Relaxed point defects in BaPtIn2 (Cmcm)

Each is one defect in a periodic cell, named by the atoms that it adds and removes. Nearby atoms may have rearranged, and its site needn't be the most stable one. Unless it was free, the lattice is the bulk crystal's, which may come from another functional.

One In vacancy (Ba12In23Pt12), relaxed in r2SCAN:
47
Lattice="0 -11.8409 0 6.7965 -5.9204 8.0762 -13.5931 23.6818 0" pbc="T T T"
In -6.797 9.867 0.448
In -2.261 -1.952 0.453
In -4.538 3.979 0.458
In -11.333 9.889 0.453
In -9.055 15.82 0.458
Ba -2.228 -5.368 2.015
Pt 0 -2.606 2.039
Ba -4.507 0.62 2.02
Ba 0 0.666 1.971
Pt -6.797 3.271 2.03
Ba -6.797 6.534 2.035
Pt -9.075 9.178 2.011
Pt -4.519 9.178 2.011
Ba -9.087 12.461 2.02
Ba -11.365 18.314 2.015
Pt -2.386 3.205 2.094
Pt -11.207 15.046 2.094
In 0 -7.968 3.435
In -6.797 9.876 3.538
In -2.268 -1.94 3.577
In 2.268 -1.94 3.577
In -4.569 3.994 3.611
In -9.024 15.835 3.611
In 2.272 -9.911 4.549
In 0 -3.935 4.508
In -2.272 1.93 4.549
In -9.114 7.903 4.484
In -4.479 7.903 4.484
In -6.797 13.828 4.519
Ba 2.238 -6.51 6.038
Ba 0 -0.582 6.042
Pt 0 2.671 6.04
Ba -2.238 5.331 6.038
Pt -6.797 8.498 5.969
Ba 4.63 -12.463 6.1
Pt 4.521 -9.174 6.061
Pt -2.284 -3.227 6.071
Pt 2.284 -3.227 6.071
Pt -4.521 2.666 6.061
Ba -6.797 5.373 6.095
Ba -4.63 11.219 6.1
In 2.275 -9.879 7.631
In 0 -3.931 7.617
In 4.635 -3.82 7.65
In -2.275 1.962 7.631
In -4.635 8.021 7.65
In -6.797 13.821 7.651
